Relaxed structures: P-4m2 AlGaAs2(001) [zincblende (100)] on F-43m ZnS(110)

4 cells of AlGaAs2(001) on 3 of ZnS(110), with [1-10] along [001]; the film is strained by +0.8% and −5.0% in the plane and +2.1% along its normal. The learned potential PET-MAD placed the film on the substrate, for up to three pairs of terminations. DFT then relaxed up to 6 Å on each side of the interface, with the rest of the substrate held and the rest of the film rigid, and the same atoms of each slab alone.

The interface (16 Al, 32 As, 16 Ga, 30 S and 30 Zn atoms), relaxed in r2SCAN+rVV10:
124
Lattice="0 5.3705 0 -11.3925 0 0 0 0 53.76" pbc="T T F"
S -7.597 4.121 6.798
S -3.799 4.121 6.798
S -0.002 4.121 6.798
Zn -9.497 3.067 7.363
Zn -5.699 3.067 7.363
Zn -1.902 3.067 7.363
Zn -11.391 5.366 8.738
Zn -7.593 5.366 8.738
Zn -3.796 5.366 8.738
S -9.493 1.343 8.839
S -5.695 1.343 8.839
S -1.898 1.343 8.839
Zn -9.493 2.696 10.745
Zn -5.695 2.696 10.745
Zn -1.898 2.696 10.745
S -11.391 4.047 10.696
S -7.594 4.047 10.696
S -3.796 4.047 10.696
Zn -7.595 0 12.616
Zn -3.797 0 12.616
Zn 0 0 12.616
S -9.494 1.343 12.616
S -5.696 1.343 12.616
S -1.899 1.343 12.616
Zn -9.494 2.685 14.515
Zn -5.696 2.685 14.515
Zn -1.899 2.685 14.515
S -7.595 4.028 14.515
S -3.797 4.028 14.515
S 0 4.028 14.515
Zn -7.595 0 16.414
Zn -3.797 0 16.414
Zn 0 0 16.414
S -9.494 1.343 16.414
S -5.696 1.343 16.414
S -1.899 1.343 16.414
Zn -9.494 2.685 18.312
Zn -5.696 2.685 18.312
Zn -1.899 2.685 18.312
S -7.595 4.028 18.312
S -3.797 4.028 18.312
S 0 4.028 18.312
S -5.721 1.286 20.121
Zn -3.782 0.037 20.182
S -1.859 1.328 20.165
S -9.506 1.35 20.246
Zn -7.631 5.337 20.24
Zn -11.37 5.319 20.294
Zn -5.633 2.628 21.963
Zn -1.904 2.748 21.983
S -3.807 4.027 22.029
S -7.565 3.958 22.137
Zn -9.536 2.711 22.154
S -0.016 4.062 22.318
S -2.065 1.228 23.713
Zn -7.36 0.121 23.85
S -9.446 1.185 23.942
S -5.569 1.466 23.884
Zn -4.019 5.175 24.032
Zn -0.069 0.056 24.421
Ga -2.44 2.176 25.746
Ga -8.61 2.047 25.938
As -4.077 3.793 26.279
As -9.988 3.81 26.548
As -6.894 0.573 26.586
As -0.934 0.679 26.756
Al -5.511 2.22 27.818
Al -2.645 4.861 28.02
Al -11.11 2.278 28.117
Al -8.423 4.864 28.129
As -4.079 0.922 29.374
As -6.885 3.504 29.422
As -1.253 3.536 29.506
As -9.75 0.9 29.567
Ga -8.295 2.223 30.939
Ga -2.663 2.18 30.917
Ga -11.202 4.896 30.926
Ga -5.484 4.909 30.861
As -6.912 0.865 32.355
As -1.216 0.865 32.355
As -9.76 3.55 32.355
As -4.064 3.55 32.355
Al -11.186 2.209 33.802
Al -5.49 2.209 33.802
Al -8.338 4.894 33.802
Al -2.642 4.894 33.802
As -9.761 0.867 35.249
As -4.065 0.867 35.249
As -6.913 3.552 35.249
As -1.217 3.552 35.249
Ga -8.336 2.208 36.698
Ga -2.64 2.208 36.698
Ga -11.184 4.893 36.698
Ga -5.488 4.893 36.698
As -6.912 0.865 38.147
As -1.216 0.865 38.147
As -9.76 3.55 38.147
As -4.064 3.55 38.147
Al -11.186 2.209 39.594
Al -5.49 2.209 39.594
Al -8.338 4.894 39.594
Al -2.642 4.894 39.594
As -9.761 0.867 41.041
As -4.065 0.867 41.041
As -6.913 3.552 41.041
As -1.217 3.552 41.041
Ga -8.336 2.208 42.49
Ga -2.64 2.208 42.49
Ga -11.184 4.893 42.49
Ga -5.488 4.893 42.49
As -6.908 0.856 43.929
As -1.212 0.856 43.929
As -9.761 3.562 43.928
As -4.065 3.562 43.928
Al -11.185 2.211 45.386
Al -5.489 2.211 45.386
Al -8.336 4.895 45.406
Al -2.64 4.895 45.406
As -9.543 1.105 46.917
As -3.847 1.105 46.917
As -7.13 3.314 46.915
As -1.433 3.314 46.915
Ga -11.183 4.893 46.977
Ga -5.487 4.893 46.977

The strained slab of P-4m2 AlGaAs2(001) [zincblende (100)] alone (16 Al, 32 As and 16 Ga atoms), relaxed in r2SCAN+rVV10:
64
Lattice="0 5.3705 0 -11.3925 0 0 0 0 33.6" pbc="T T F"
Ga -8.338 2.211 6.453
Ga -2.642 2.212 6.454
As -6.701 0.636 6.575
As -1.004 0.637 6.575
As -9.972 3.788 6.576
As -4.276 3.789 6.576
Al -11.184 2.213 8.1
Al -5.489 2.212 8.099
Al -8.336 4.897 8.123
Al -2.639 4.898 8.123
As -9.759 0.88 9.57
As -4.063 0.881 9.57
As -6.912 3.546 9.57
As -1.216 3.546 9.57
Ga -8.335 2.213 11.018
Ga -2.639 2.213 11.018
Ga -11.183 4.898 11.008
Ga -5.487 4.898 11.008
As -6.911 0.871 12.457
As -1.215 0.871 12.457
As -9.759 3.556 12.457
As -4.063 3.556 12.457
Al -11.185 2.214 13.904
Al -5.489 2.214 13.904
Al -8.337 4.899 13.904
Al -2.64 4.899 13.904
As -9.76 0.872 15.351
As -4.064 0.872 15.351
As -6.912 3.557 15.351
As -1.216 3.557 15.351
Ga -8.335 2.213 16.799
Ga -2.639 2.213 16.799
Ga -11.183 4.898 16.799
Ga -5.487 4.898 16.799
As -6.911 0.871 18.248
As -1.215 0.871 18.248
As -9.759 3.556 18.248
As -4.063 3.556 18.248
Al -11.185 2.214 19.696
Al -5.489 2.214 19.696
Al -8.337 4.899 19.696
Al -2.64 4.899 19.696
As -9.76 0.872 21.143
As -4.064 0.872 21.143
As -6.912 3.557 21.143
As -1.216 3.557 21.143
Ga -8.335 2.213 22.591
Ga -2.639 2.213 22.591
Ga -11.183 4.898 22.591
Ga -5.487 4.898 22.591
As -6.907 0.862 24.03
As -1.211 0.862 24.03
As -9.76 3.567 24.03
As -4.064 3.567 24.03
Al -11.184 2.216 25.488
Al -5.488 2.216 25.488
Al -8.335 4.901 25.507
Al -2.639 4.901 25.507
As -9.542 1.11 27.019
As -3.846 1.11 27.019
As -7.128 3.319 27.017
As -1.432 3.319 27.017
Ga -11.182 4.899 27.079
Ga -5.486 4.899 27.079
